Relaxed crystal structures

ScNbNi2Ge2 (R3m), relaxed in r2SCAN:
{"group": "R3m", "cell": {"a": 4.064, "c": 20.004}, "sites": [["Sc", "3a", 0, 0, 0], ["Nb", "3a", 0, 0, 0.4982], ["Ni", "3a", 0, 0, 0.3784], ["Ni", "3a", 0, 0, 0.8711], ["Ge", "3a", 0, 0, 0.2495], ["Ge", "3a", 0, 0, 0.7497]]}

YNbNi2Sn2 (R3m), relaxed in r2SCAN:
{"group": "R3m", "cell": {"a": 4.322, "c": 21.669}, "sites": [["Y", "3a", 0, 0, 0], ["Nb", "3a", 0, 0, 0.4976], ["Ni", "3a", 0, 0, 0.3847], ["Ni", "3a", 0, 0, 0.8692], ["Sn", "3a", 0, 0, 0.2446], ["Sn", "3a", 0, 0, 0.7534]]}

ScNbPd2Sn2 (R3m), relaxed in r2SCAN:
{"group": "R3m", "cell": {"a": 4.429, "c": 21.838}, "sites": [["Sc", "3a", 0, 0, 0], ["Nb", "3a", 0, 0, 0.4989], ["Pd", "3a", 0, 0, 0.3778], ["Pd", "3a", 0, 0, 0.8719], ["Sn", "3a", 0, 0, 0.25], ["Sn", "3a", 0, 0, 0.7504]]}

ScNbNi2Pb2 (R3m), relaxed in r2SCAN:
{"group": "R3m", "cell": {"a": 4.32, "c": 21.219}, "sites": [["Sc", "3a", 0, 0, 0], ["Nb", "3a", 0, 0, 0.4974], ["Ni", "3a", 0, 0, 0.3789], ["Ni", "3a", 0, 0, 0.8698], ["Pb", "3a", 0, 0, 0.2496], ["Pb", "3a", 0, 0, 0.7482]]}

YVNi2Sn2 (R3m), relaxed in r2SCAN:
{"group": "R3m", "cell": {"a": 4.255, "c": 21.67}, "sites": [["Y", "3a", 0, 0, 0], ["V", "3a", 0, 0, 0.4975], ["Ni", "3a", 0, 0, 0.3897], ["Ni", "3a", 0, 0, 0.8694], ["Sn", "3a", 0, 0, 0.2406], ["Sn", "3a", 0, 0, 0.7566]]}

ScVNi2Sn2 (R3m), relaxed in r2SCAN:
{"group": "R3m", "cell": {"a": 4.196, "c": 20.71}, "sites": [["Sc", "3a", 0, 0, 0], ["V", "3a", 0, 0, 0.4972], ["Ni", "3a", 0, 0, 0.3811], ["Ni", "3a", 0, 0, 0.8703], ["Sn", "3a", 0, 0, 0.2466], ["Sn", "3a", 0, 0, 0.7519]]}
